Relaxed structures: Ba3Zn2P4

In Ba3Zn2P4, one Zn atom in 8 was replaced by Ga, Ag or In. All runs used one cell of 36 atoms, in which the atoms and the lattice relaxed.

Ga substituting for Zn in Ba3Zn2P4 (C2/m), 1 in 8, relaxed in r2SCAN:
36
Lattice="-2.8009 -4.3836 6.488 -2.8009 4.3836 6.488 -13.6947 4.3836 -6.3306" pbc="T T T"
Ba -12.97 4.384 -2.584
P -15.365 2.193 -1.983
P -15.365 6.574 -1.983
P -11.211 2.166 -0.869
Zn -13.603 2.214 -0.157
Zn -13.603 6.553 -0.157
Ba -0.004 0 0.001
Ba -8.22 2.205 0.082
Ga -11.154 0 0.369
Zn -11.147 4.384 0.435
P -5.274 2.191 1.036
P -13.481 0 1.088
P -13.517 4.384 1.098
P -9.399 0 2.189
P -9.375 4.384 2.226
Ba -3.557 0 2.749
Ba -11.809 2.216 2.856
Ba -11.809 6.551 2.856
Ba -7.493 -2.195 3.824
Ba -7.493 2.195 3.824
Ba -15.789 4.384 3.865
P -9.949 0 4.407
P -9.933 4.384 4.43
P -5.776 0 5.528
P -5.764 4.384 5.523
P -14.012 2.218 5.619
Zn -8.129 0 6.277
Zn -8.132 4.384 6.272
Ba -2.815 0 6.481
Ba -11.021 2.178 6.57
Zn -5.707 -2.195 6.784
Zn -5.707 2.195 6.784
P -8.075 2.193 7.524
P -3.915 -2.201 8.63
P -3.915 2.201 8.63
Ba -6.354 0 9.234

Ga substituting for Zn in Ba3Zn2P4 (C2/m), 1 in 8, relaxed in PBEsol:
36
Lattice="-2.7574 -4.3304 6.3836 -2.7574 4.3304 6.3836 -13.4895 4.3304 -6.2319" pbc="T T T"
Ba -12.773 4.33 -2.535
P -15.156 2.166 -1.952
P -15.156 6.495 -1.952
P -11.044 2.151 -0.865
Zn -13.422 2.184 -0.154
Zn -13.422 6.477 -0.154
Ba -8.098 2.178 0.083
Ga -10.958 0 0.361
Zn -10.951 4.33 0.418
P -5.192 2.164 1.02
P -13.285 0 1.072
P -13.312 4.33 1.084
P -9.225 0 2.158
P -9.21 4.33 2.185
Ba -3.508 0 2.688
Ba -11.629 2.188 2.793
Ba -11.629 6.473 2.793
Ba -7.375 -2.17 3.778
Ba -7.375 2.17 3.778
Ba -15.546 4.33 3.814
P -9.816 0 4.349
P -9.802 4.33 4.365
P -5.691 0 5.438
P -5.68 4.33 5.433
P -13.801 2.179 5.518
Zn -8.042 0 6.169
Zn -8.042 4.33 6.17
Ba -2.769 0 6.375
Ba -2.762 4.33 6.382
Ba -10.855 2.153 6.467
Zn -5.59 -2.168 6.676
Zn -5.59 2.168 6.676
P -7.949 2.166 7.403
P -3.836 -2.174 8.483
P -3.836 2.174 8.483
Ba -6.261 0 9.067

Ag substituting for Zn in Ba3Zn2P4 (C2/m), 1 in 8, relaxed in r2SCAN:
36
Lattice="-2.79 -4.3472 6.4773 -2.79 4.3472 6.4773 -13.9078 4.3472 -6.4345" pbc="T T T"
Ba -13.108 4.347 -2.73
P -15.561 2.171 -2.126
P -15.561 6.524 -2.126
P -11.352 2.258 -1.034
Zn -13.686 2.155 -0.204
Zn -13.686 6.539 -0.204
Ba -8.377 2.159 0.029
Ba -16.686 4.347 0.05
Ag -11.133 0 0.238
Zn -11.35 4.347 0.222
P -13.792 0 1.044
P -5.363 2.173 1.018
P -13.713 4.347 1.052
P -9.503 4.347 2.18
P -9.411 0 2.254
Ba -3.624 0 2.734
Ba -11.944 2.144 2.733
Ba -11.944 6.551 2.733
Ba -7.525 -2.181 3.783
Ba -7.525 2.181 3.783
Ba -15.844 4.347 3.833
P -9.986 4.347 4.348
P -9.956 0 4.398
P -14.142 2.089 5.443
P -5.788 0 5.505
P -5.808 4.347 5.512
Zn -8.179 0 6.234
Zn -8.178 4.347 6.237
Ba -11.167 2.189 6.506
Ba -2.81 4.347 6.454
Zn -5.782 -2.168 6.76
Zn -5.782 2.168 6.76
P -8.153 2.174 7.495
P -3.973 -2.16 8.619
P -3.973 2.16 8.619
Ba -6.416 0 9.209

Ag substituting for Zn in Ba3Zn2P4 (C2/m), 1 in 8, relaxed in PBEsol:
36
Lattice="-2.7545 -4.2929 6.3783 -2.7545 4.2929 6.3783 -13.6835 4.2929 -6.3158" pbc="T T T"
Ba -12.89 4.293 -2.65
P -15.326 2.145 -2.056
P -15.326 6.441 -2.056
P -11.176 2.216 -0.998
Zn -13.512 2.136 -0.202
Zn -13.512 6.45 -0.202
Ba -8.243 2.13 0.035
Ba -16.429 4.293 0.072
Ag -10.965 0 0.264
Zn -11.135 4.293 0.258
P -13.557 0 1.042
P -5.278 2.145 1.011
P -13.498 4.293 1.049
P -9.344 4.293 2.138
P -9.266 0 2.205
Ba -3.571 0 2.681
Ba -11.766 2.123 2.696
Ba -11.766 6.463 2.696
Ba -7.415 -2.15 3.742
Ba -7.415 2.15 3.742
Ba -15.602 4.293 3.801
P -9.828 0 4.339
P -9.85 4.293 4.294
P -5.704 0 5.419
P -13.93 2.077 5.381
P -5.722 4.293 5.427
Zn -8.084 0 6.144
Zn -8.085 4.293 6.138
Ba -10.997 2.163 6.413
Ba -2.771 4.293 6.362
Zn -5.671 -2.142 6.664
Zn -5.671 2.142 6.664
P -8.032 2.147 7.389
P -3.9 -2.135 8.485
P -3.9 2.135 8.485
Ba -6.327 0 9.06

In substituting for Zn in Ba3Zn2P4 (C2/m), 1 in 8, spin-polarized, relaxed in r2SCAN:
36
Lattice="-2.7938 -4.4007 6.5013 -2.7938 4.4007 6.5013 -13.7491 4.4007 -6.3824" pbc="T T T"
Ba -13.042 4.401 -2.677
P -15.419 2.203 -2.038
P -15.419 6.599 -2.038
P -11.235 2.292 -0.995
Zn -13.626 2.236 -0.197
Zn -13.626 6.566 -0.197
Ba -8.224 2.245 0.088
In -11.081 0 0.27
Zn -11.196 4.401 0.395
P -5.283 2.2 1.041
P -13.573 0 1.062
P -13.565 4.401 1.087
P -9.309 0 2.246
P -9.418 4.401 2.228
Ba -3.572 0 2.745
Ba -11.837 2.223 2.864
Ba -11.837 6.579 2.864
Ba -7.505 -2.217 3.846
Ba -7.505 2.217 3.846
Ba -15.855 4.401 3.821
P -9.94 0 4.439
P -9.976 4.401 4.445
P -5.782 0 5.542
P -14.029 2.109 5.507
P -5.786 4.401 5.55
Zn -8.14 0 6.286
Zn -8.16 4.401 6.297
Ba -2.81 0 6.484
Ba -2.819 4.401 6.48
Ba -11.017 2.156 6.59
Zn -5.719 -2.199 6.801
Zn -5.719 2.199 6.801
P -8.077 2.2 7.542
P -3.925 -2.201 8.639
P -3.925 2.201 8.639
Ba -6.363 0 9.244

In substituting for Zn in Ba3Zn2P4 (C2/m), 1 in 8, spin-polarized, relaxed in PBEsol:
36
Lattice="-2.7493 -4.3467 6.3969 -2.7493 4.3467 6.3969 -13.5467 4.3467 -6.2871" pbc="T T T"
Ba -12.853 4.347 -2.628
P -15.209 2.175 -2.008
P -15.209 6.519 -2.008
P -11.067 2.272 -0.997
Zn -13.444 2.202 -0.198
Zn -13.444 6.491 -0.198
Ba -8.104 2.22 0.088
In -10.893 0 0.253
Zn -11.003 4.347 0.382
P -13.376 0 1.047
P -5.203 2.175 1.023
P -13.362 4.347 1.069
P -9.133 0 2.211
P -9.258 4.347 2.191
Ba -3.519 0 2.683
Ba -11.66 2.194 2.797
Ba -11.66 6.499 2.797
Ba -7.389 -2.193 3.8
Ba -7.389 2.193 3.8
Ba -15.612 4.347 3.764
P -9.809 0 4.368
P -9.85 4.347 4.384
P -5.695 0 5.448
P -13.816 2.075 5.4
P -5.702 4.347 5.463
Zn -8.044 0 6.181
Zn -8.071 4.347 6.195
Ba -2.763 0 6.377
Ba -2.774 4.347 6.373
Ba -10.853 2.127 6.485
Zn -5.601 -2.17 6.69
Zn -5.601 2.17 6.69
P -7.952 2.171 7.42
P -3.843 -2.172 8.492
P -3.843 2.172 8.492
Ba -6.266 0 9.081
